Relaxed structures: I41/a BaWO4(001) on I-42d ZnCN2(100)

3 cells of BaWO4(001) on 2 of ZnCN2(100), with [100] along [001]; the film is strained by +3.3% and −2.9% in the plane and −0.3% along its normal. The learned potential PET-MAD placed the film on the substrate, for up to three pairs of terminations. DFT then relaxed up to 6 Å on each side of the interface, with the rest of the substrate held and the rest of the film rigid, and the same atoms of each slab alone.

The interface (18 Ba, 40 C, 80 N, 72 O, 18 W and 40 Zn atoms), relaxed in r2SCAN+rVV10:
268
Lattice="5.4492 0 0 0 17.3854 0 0 0 53.76" pbc="T T F"
N 0.304 1.459 6.738
C 4.766 2.172 6.726
N 0.304 10.152 6.738
C 4.766 10.865 6.726
N 3.779 2.885 6.756
N 3.779 11.578 6.756
Zn 2.032 2.195 6.896
Zn 2.032 10.888 6.896
N 2.441 0.159 7.891
N 1.641 4.176 7.894
N 2.441 8.852 7.891
N 1.641 12.868 7.894
C 0.643 4.594 8.436
C 3.441 8.445 8.435
C 0.643 13.287 8.436
C 3.441 17.138 8.435
Zn 0.622 0.336 8.526
Zn 3.465 4.012 8.546
Zn 0.622 9.029 8.526
Zn 3.465 12.705 8.546
N 5.055 4.994 8.96
N 4.485 8.055 8.957
N 5.055 13.687 8.96
N 4.485 16.748 8.957
N 0.913 1.716 10.019
N 3.174 2.633 10.027
N 0.913 10.409 10.019
N 3.174 11.326 10.027
C 2.043 2.175 10.065
C 2.043 10.868 10.065
Zn 4.767 6.527 10.192
Zn 4.767 15.22 10.192
Zn 4.771 2.173 11.059
Zn 4.771 10.866 11.059
N 3.147 5.99 11.211
C 2.044 6.518 11.186
N 0.941 7.046 11.217
N 3.147 14.683 11.211
C 2.044 15.21 11.186
N 0.941 15.739 11.217
N 4.52 0.618 12.286
N 5.016 3.728 12.286
N 4.52 9.311 12.286
N 5.016 12.421 12.286
C 3.406 0.582 12.794
C 0.681 3.764 12.794
Zn 3.406 4.741 12.794
Zn 0.681 8.298 12.794
C 3.406 9.275 12.794
C 0.681 12.457 12.794
Zn 3.406 13.434 12.794
Zn 0.681 16.991 12.794
N 2.291 0.618 13.303
N 1.796 3.728 13.303
N 2.291 9.311 13.303
N 1.796 12.421 13.303
N 3.653 6.011 14.349
N 0.433 7.028 14.349
N 3.653 14.704 14.349
N 0.433 15.721 14.349
C 4.768 6.519 14.385
C 4.768 15.212 14.385
Zn 2.043 2.173 14.573
Zn 2.043 10.866 14.573
Zn 2.043 6.519 15.362
Zn 2.043 15.212 15.362
C 4.768 2.173 15.549
C 4.768 10.866 15.549
N 0.433 1.665 15.586
N 3.653 2.682 15.586
N 0.433 10.357 15.586
N 3.653 11.374 15.586
N 1.796 4.965 16.632
N 2.291 8.074 16.632
N 1.796 13.657 16.632
N 2.291 16.767 16.632
Zn 0.681 0.395 17.141
Zn 3.406 3.951 17.141
C 0.681 4.928 17.141
C 3.406 8.111 17.141
Zn 0.681 9.088 17.141
Zn 3.406 12.644 17.141
C 0.681 13.621 17.141
C 3.406 16.803 17.141
N 5.016 4.965 17.649
N 4.52 8.074 17.649
N 5.016 13.657 17.649
N 4.52 16.767 17.649
N 0.929 1.665 18.695
C 2.043 2.173 18.732
N 3.158 2.682 18.695
N 0.929 10.357 18.695
C 2.043 10.866 18.732
N 3.158 11.374 18.695
Zn 4.768 6.519 18.919
Zn 4.768 15.212 18.919
Zn 4.768 2.173 19.709
Zn 4.768 10.866 19.709
N 3.158 6.011 19.932
C 2.043 6.519 19.896
N 0.929 7.028 19.932
N 3.158 14.704 19.932
C 2.043 15.212 19.896
N 0.929 15.721 19.932
N 4.52 0.618 20.979
N 5.016 3.728 20.979
N 4.52 9.311 20.979
N 5.016 12.421 20.979
C 3.406 0.582 21.487
C 0.681 3.764 21.487
Zn 3.406 4.741 21.487
Zn 0.681 8.298 21.487
C 3.406 9.275 21.487
C 0.681 12.457 21.487
Zn 3.406 13.434 21.487
Zn 0.681 16.991 21.487
N 2.291 0.618 21.995
N 1.796 3.728 21.995
N 2.291 9.311 21.995
N 1.796 12.421 21.995
N 3.647 6.03 23.061
C 4.767 6.531 23.096
N 0.437 7.034 23.063
N 3.676 14.665 23.064
C 4.763 15.225 23.097
N 0.4 15.786 23.078
Zn 2.102 2.221 23.254
Zn 2.039 10.819 23.254
Zn 2.046 15.238 23.989
N 3.684 11.408 24.139
N 0.487 1.656 24.22
C 4.826 2.181 24.193
N 3.729 2.708 24.237
Zn 2.049 6.582 24.188
C 4.809 10.927 24.226
N 0.479 10.472 24.384
N 1.632 13.73 25.216
N 2.432 16.703 25.262
N 1.933 5.01 25.433
N 2.243 8.165 25.392
Zn 3.261 12.741 25.507
Zn 0.781 0.284 25.598
Zn 3.57 4.048 25.841
C 0.564 13.573 25.781
C 3.363 8.284 25.933
Zn 0.646 9.075 25.939
C 3.483 16.883 25.859
C 0.859 4.783 26.015
N 4.941 13.432 26.355
N 4.436 8.354 26.461
N 4.527 17.067 26.469
N 5.271 4.573 26.605
N 3.002 11.546 27.203
C 2.133 1.998 27.316
N 3.2 2.593 27.262
N 1.113 1.333 27.353
C 1.922 11.055 27.413
N 0.803 10.553 27.583
Zn 4.668 1.393 27.653
Zn 4.844 11.905 27.658
O 4.711 12.543 29.529
O 2.237 14.09 29.53
O 4.402 0.867 29.568
O 4.756 6.862 29.57
O 2.284 8.292 29.552
O 2.053 2.474 29.883
Ba 0.626 4.714 30.247
Ba 0.714 10.212 30.427
Ba 0.702 16.202 30.421
W 3.432 13.302 30.545
W 3.466 7.494 30.577
W 3.331 1.694 30.77
O 2.676 6.071 31.373
O 2.636 11.979 31.451
O 4.211 14.623 31.48
O 4.273 2.994 31.565
O 4.214 8.79 31.599
O 2.566 0.343 31.676
O 5.363 0.401 32.527
O 5.435 6.157 32.548
O 5.413 11.98 32.549
O 1.465 2.972 32.598
O 1.459 8.751 32.576
O 1.416 14.583 32.557
W 0.687 1.675 33.543
W 0.685 7.464 33.547
W 0.691 13.271 33.543
Ba 3.404 4.601 33.57
Ba 3.415 10.378 33.588
Ba 3.427 16.145 33.624
O 1.962 0.952 34.564
O 4.854 2.386 34.563
O 1.962 6.747 34.564
O 4.854 8.181 34.563
O 1.962 12.542 34.564
O 4.854 13.976 34.563
O 1.961 3.849 35.711
O 4.854 5.284 35.711
O 1.961 9.644 35.711
O 4.854 11.079 35.711
O 1.961 15.44 35.711
O 4.854 16.874 35.711
Ba 3.408 1.669 36.703
W 0.683 4.567 36.729
Ba 3.408 7.464 36.703
W 0.683 10.363 36.729
Ba 3.408 13.259 36.703
W 0.683 16.158 36.729
O 1.416 0.054 37.73
O 5.398 3.287 37.73
O 1.416 5.849 37.73
O 5.398 9.082 37.73
O 1.416 11.644 37.73
O 5.398 14.877 37.73
O 4.142 0.053 38.807
O 2.673 3.286 38.807
O 4.142 5.848 38.807
O 2.673 9.081 38.807
O 4.142 11.643 38.807
O 2.673 14.876 38.807
Ba 0.683 1.669 39.835
W 3.408 4.566 39.807
Ba 0.683 7.464 39.835
W 3.408 10.362 39.807
Ba 0.683 13.259 39.835
W 3.408 16.157 39.807
O 4.686 3.849 40.827
O 2.13 5.284 40.826
O 4.686 9.645 40.827
O 2.13 11.079 40.826
O 4.686 15.44 40.827
O 2.13 16.874 40.826
O 4.686 0.952 41.974
O 2.129 2.387 41.974
O 4.686 6.747 41.974
O 2.129 8.182 41.974
O 4.686 12.542 41.974
O 2.129 13.977 41.974
W 3.409 1.672 42.99
Ba 0.684 4.57 42.96
W 3.409 7.467 42.99
Ba 0.684 10.365 42.96
W 3.409 13.263 42.99
Ba 0.684 16.16 42.96
O 2.671 0.365 43.963
O 4.137 2.991 43.954
O 2.671 6.161 43.963
O 4.137 8.786 43.954
O 2.671 11.956 43.963
O 4.137 14.581 43.954
O 5.306 0.365 45.049
O 5.306 6.16 45.049
O 5.306 11.955 45.049
O 1.496 2.999 45.072
O 1.496 8.794 45.072
O 1.496 14.589 45.072
W 0.675 1.674 45.987
W 0.675 7.469 45.987
W 0.675 13.264 45.987
Ba 3.406 4.575 46.094
Ba 3.406 10.37 46.094
Ba 3.406 16.166 46.094
O 1.864 0.847 46.998
O 4.926 2.489 46.996
O 1.864 6.642 46.998
O 4.926 8.284 46.996
O 1.864 12.437 46.998
O 4.926 14.079 46.996

The strained slab of I41/a BaWO4(001) alone (18 Ba, 72 O and 18 W atoms), relaxed in r2SCAN+rVV10:
108
Lattice="5.4492 0 0 0 17.3854 0 0 0 30.72" pbc="T T F"
O 4.633 0.879 6.648
O 2.261 2.508 6.648
O 4.63 6.672 6.648
O 2.257 8.3 6.648
O 4.632 12.468 6.648
O 2.26 14.098 6.648
Ba 0.739 4.605 7.545
Ba 0.739 10.4 7.545
Ba 0.739 16.195 7.545
W 3.454 1.704 7.669
W 3.452 7.498 7.669
W 3.454 13.294 7.669
O 2.63 0.4 8.612
O 4.285 3.023 8.584
O 2.629 6.196 8.614
O 4.283 8.82 8.581
O 2.629 11.991 8.613
O 4.285 14.614 8.584
O 5.444 0.396 9.661
O 1.476 3.014 9.665
O 5.443 6.192 9.661
O 1.475 8.81 9.665
O 5.444 11.987 9.661
O 1.476 14.605 9.665
W 0.742 1.7 10.635
W 0.742 7.495 10.635
W 0.742 13.29 10.635
Ba 3.466 4.598 10.676
Ba 3.466 10.393 10.675
Ba 3.466 16.188 10.676
O 2.019 0.981 11.655
O 4.912 2.416 11.654
O 2.019 6.776 11.655
O 4.912 8.211 11.654
O 2.019 12.572 11.655
O 4.912 14.006 11.654
O 2.019 3.879 12.802
O 4.911 5.314 12.801
O 2.019 9.674 12.802
O 4.911 11.109 12.801
O 2.019 15.469 12.802
O 4.911 16.904 12.801
Ba 3.466 1.699 13.793
W 0.741 4.597 13.82
Ba 3.466 7.494 13.793
W 0.741 10.392 13.82
Ba 3.466 13.289 13.793
W 0.741 16.187 13.82
O 1.474 0.083 14.821
O 0.007 3.316 14.821
O 1.474 5.878 14.821
O 0.007 9.111 14.821
O 1.474 11.674 14.821
O 0.007 14.907 14.821
O 4.2 0.082 15.898
O 2.731 3.316 15.897
O 4.2 5.878 15.898
O 2.731 9.111 15.897
O 4.2 11.673 15.898
O 2.731 14.906 15.897
Ba 0.741 1.699 16.926
W 3.466 4.596 16.898
Ba 0.741 7.494 16.926
W 3.466 10.391 16.898
Ba 0.741 13.289 16.926
W 3.466 16.186 16.898
O 4.744 3.879 17.918
O 2.188 5.313 17.917
O 4.744 9.674 17.918
O 2.188 11.108 17.917
O 4.744 15.469 17.918
O 2.188 16.903 17.917
O 4.744 0.981 19.065
O 2.187 2.416 19.065
O 4.744 6.776 19.065
O 2.187 8.211 19.065
O 4.744 12.572 19.065
O 2.187 14.006 19.065
W 3.467 1.702 20.081
Ba 0.742 4.599 20.051
W 3.467 7.497 20.081
Ba 0.742 10.394 20.051
W 3.467 13.292 20.081
Ba 0.742 16.189 20.051
O 4.194 3.02 21.045
O 4.194 8.816 21.045
O 4.194 14.611 21.045
O 2.729 0.395 21.054
O 2.729 6.19 21.054
O 2.729 11.985 21.054
O 5.364 0.395 22.14
O 5.364 6.19 22.14
O 5.364 11.985 22.14
O 1.554 3.029 22.163
O 1.554 8.824 22.163
O 1.554 14.619 22.163
W 0.733 1.703 23.077
W 0.733 7.498 23.077
W 0.733 13.294 23.077
Ba 3.464 4.605 23.185
Ba 3.464 10.4 23.185
Ba 3.464 16.195 23.185
O 1.921 0.876 24.089
O 4.984 2.519 24.087
O 1.921 6.671 24.089
O 4.984 8.314 24.087
O 1.921 12.466 24.089
O 4.984 14.109 24.087

The interface (18 Ba, 40 C, 80 N, 72 O, 18 W and 40 Zn atoms), relaxed in r2SCAN+rVV10:
268
Lattice="5.4492 0 0 0 17.3854 0 0 0 56" pbc="T T F"
N 1.839 4.69 7.223
N 1.839 13.383 7.223
C 0.747 4.885 7.655
C 0.747 13.578 7.655
Zn 3.452 4.082 7.976
Zn 3.452 12.775 7.976
N 5.048 5.148 8.085
N 5.048 13.841 8.085
N 3.368 2.524 9.082
N 3.368 11.217 9.082
C 2.213 2.099 9.32
C 2.213 10.792 9.32
N 1.129 1.661 9.537
N 1.129 10.354 9.537
Zn 4.955 6.158 9.705
Zn 4.955 14.85 9.705
Zn 4.859 2.085 10.233
Zn 4.859 10.778 10.233
N 3.218 6.002 10.52
C 2.121 6.527 10.47
N 1.005 7.024 10.519
N 3.218 14.695 10.52
C 2.121 15.22 10.47
N 1.005 15.717 10.519
N 5.037 3.784 11.473
N 5.037 12.476 11.473
N 4.534 0.599 11.567
N 4.534 9.292 11.567
C 0.687 3.777 12.009
C 0.687 12.469 12.009
C 3.432 0.566 12.088
Zn 3.415 4.7 12.115
Zn 0.716 8.321 12.062
C 3.432 9.259 12.088
Zn 3.415 13.393 12.115
Zn 0.716 17.014 12.062
N 1.787 3.708 12.537
N 1.787 12.4 12.537
N 2.33 0.595 12.614
N 2.33 9.288 12.614
N 3.653 6.011 13.604
C 4.768 6.519 13.64
N 0.433 7.028 13.604
N 3.653 14.704 13.604
C 4.768 15.212 13.64
N 0.433 15.721 13.604
Zn 2.043 2.173 13.827
Zn 2.043 10.866 13.827
Zn 2.043 6.519 14.617
Zn 2.043 15.212 14.617
N 0.433 1.665 14.84
C 4.768 2.173 14.804
N 3.653 2.682 14.84
N 0.433 10.357 14.84
C 4.768 10.866 14.804
N 3.653 11.374 14.84
N 1.796 4.965 15.887
N 2.291 8.074 15.887
N 1.796 13.657 15.887
N 2.291 16.767 15.887
Zn 0.681 0.395 16.395
Zn 3.406 3.951 16.395
C 0.681 4.928 16.395
C 3.406 8.111 16.395
Zn 0.681 9.088 16.395
Zn 3.406 12.644 16.395
C 0.681 13.621 16.395
C 3.406 16.803 16.395
N 5.016 4.965 16.904
N 4.52 8.074 16.904
N 5.016 13.657 16.904
N 4.52 16.767 16.904
N 0.929 1.665 17.95
C 2.043 2.173 17.986
N 3.158 2.682 17.95
N 0.929 10.357 17.95
C 2.043 10.866 17.986
N 3.158 11.374 17.95
Zn 4.768 6.519 18.174
Zn 4.768 15.212 18.174
Zn 4.768 2.173 18.963
Zn 4.768 10.866 18.963
N 3.158 6.011 19.187
C 2.043 6.519 19.151
N 0.929 7.028 19.187
N 3.158 14.704 19.187
C 2.043 15.212 19.151
N 0.929 15.721 19.187
N 4.52 0.618 20.233
N 5.016 3.728 20.233
N 4.52 9.311 20.233
N 5.016 12.421 20.233
C 3.406 0.582 20.742
C 0.681 3.764 20.742
Zn 3.406 4.741 20.742
Zn 0.681 8.298 20.742
C 3.406 9.275 20.742
C 0.681 12.457 20.742
Zn 3.406 13.434 20.742
Zn 0.681 16.991 20.742
N 2.291 0.618 21.25
N 1.796 3.728 21.25
N 2.291 9.311 21.25
N 1.796 12.421 21.25
N 3.653 6.011 22.296
C 4.768 6.519 22.333
N 0.433 7.028 22.296
N 3.653 14.704 22.296
C 4.768 15.212 22.333
N 0.433 15.721 22.296
Zn 2.043 2.173 22.52
Zn 2.043 10.866 22.52
Zn 2.043 6.519 23.31
Zn 2.043 15.212 23.31
N 0.433 1.665 23.533
C 4.768 2.173 23.497
N 3.653 2.682 23.533
N 0.433 10.357 23.533
C 4.768 10.866 23.497
N 3.653 11.374 23.533
N 2.416 16.84 24.369
N 1.729 4.981 24.584
N 1.768 13.674 24.591
N 2.324 8.062 24.673
C 3.532 16.809 24.864
Zn 0.803 0.323 24.964
Zn 3.368 4.009 25.007
Zn 3.398 12.677 25.027
C 0.634 4.916 25.127
C 0.677 13.596 25.135
C 3.42 8.053 25.231
Zn 0.674 9.078 25.204
N 4.649 16.706 25.329
N 4.99 4.902 25.678
N 5.036 13.583 25.702
N 4.523 7.995 25.771
N 0.978 1.576 26.515
N 3.163 2.648 26.518
C 2.075 2.103 26.57
N 0.939 10.514 26.67
C 2.081 10.972 26.726
N 3.196 11.462 26.684
Zn 4.991 15.385 26.803
Zn 4.812 6.422 27.132
Zn 4.86 2.331 27.276
N 1.253 15.883 27.406
Zn 4.964 11.626 27.469
C 2.382 15.681 27.715
N 1.11 6.651 27.896
C 2.2 6.224 28.114
N 3.572 15.527 28.073
N 3.373 5.822 28.37
N 5.268 12.843 28.928
N 5.13 3.11 28.985
C 0.991 13.081 29.303
C 0.858 3.063 29.374
Zn 3.519 4.184 29.44
Zn 3.837 14.157 29.393
N 2.092 13.3 29.719
N 1.998 2.95 29.754
O 4.348 14.94 31.179
O 4.203 9.371 31.337
O 1.28 16.647 31.302
O 3.979 4.091 31.417
O 1.012 5.469 31.442
O 1.219 10.816 31.395
Ba 2.663 1.523 32.117
Ba 2.752 7.31 32.202
W 0.02 15.875 32.243
Ba 2.677 12.906 32.332
W 5.422 10.089 32.389
W 5.358 4.551 32.453
O 0.644 3.038 33.11
O 4.62 17.212 33.088
O 0.75 8.727 33.289
O 4.654 11.423 33.345
O 0.79 14.662 33.313
O 4.569 5.7 33.571
O 1.896 5.604 34.329
O 3.375 3.027 34.354
O 3.425 8.83 34.367
O 1.934 11.432 34.392
O 3.436 14.662 34.36
O 1.989 17.287 34.364
Ba 5.407 1.452 35.331
W 2.696 4.361 35.338
W 2.704 10.139 35.35
W 2.692 15.96 35.338
Ba 0.002 7.288 35.428
Ba 5.413 13.061 35.389
O 1.419 3.643 36.36
O 3.975 5.077 36.361
O 1.419 9.438 36.36
O 3.975 10.872 36.361
O 1.419 15.233 36.36
O 3.975 16.667 36.361
O 1.418 0.745 37.508
O 3.975 2.179 37.508
O 1.418 6.54 37.508
O 3.975 7.975 37.508
O 1.418 12.335 37.508
O 3.975 13.77 37.508
W 2.696 1.461 38.526
Ba 5.421 4.359 38.5
W 2.696 7.256 38.526
Ba 5.421 10.155 38.5
W 2.696 13.051 38.526
Ba 5.421 15.95 38.5
O 3.429 0.18 39.527
O 1.962 2.742 39.528
O 3.429 5.975 39.527
O 1.962 8.537 39.528
O 3.429 11.77 39.527
O 1.962 14.332 39.528
O 0.706 0.181 40.604
O 4.687 2.743 40.604
O 0.706 5.976 40.604
O 4.687 8.538 40.604
O 0.706 11.771 40.604
O 4.687 14.333 40.604
W 5.421 1.462 41.605
Ba 2.696 4.359 41.632
W 5.421 7.257 41.605
Ba 2.696 10.155 41.632
W 5.421 13.053 41.605
Ba 2.696 15.95 41.632
O 4.143 0.745 42.623
O 1.25 2.179 42.624
O 4.143 6.54 42.623
O 1.25 7.974 42.624
O 4.143 12.335 42.623
O 1.25 13.77 42.624
O 4.142 3.642 43.771
O 1.25 5.077 43.772
O 4.142 9.437 43.771
O 1.25 10.872 43.772
O 4.142 15.232 43.771
O 1.25 16.667 43.772
Ba 2.698 1.459 44.758
W 5.422 4.356 44.788
Ba 2.698 7.254 44.758
W 5.422 10.152 44.788
Ba 2.698 13.049 44.758
W 5.422 15.947 44.788
O 0.701 3.038 45.751
O 4.685 5.663 45.76
O 0.701 8.833 45.751
O 4.685 11.458 45.76
O 0.701 14.628 45.751
O 4.685 17.253 45.76
O 1.87 5.664 46.847
O 1.87 11.459 46.847
O 1.87 17.254 46.847
O 3.509 3.03 46.869
O 3.509 8.825 46.869
O 3.509 14.62 46.869
W 2.689 4.355 47.784
W 2.689 10.15 47.784
W 2.689 15.945 47.784
Ba 5.42 1.453 47.891
Ba 5.42 7.248 47.891
Ba 5.42 13.044 47.891
O 1.49 3.54 48.793
O 3.877 5.182 48.795
O 1.49 9.335 48.793
O 3.877 10.977 48.795
O 1.49 15.13 48.793
O 3.877 16.773 48.795
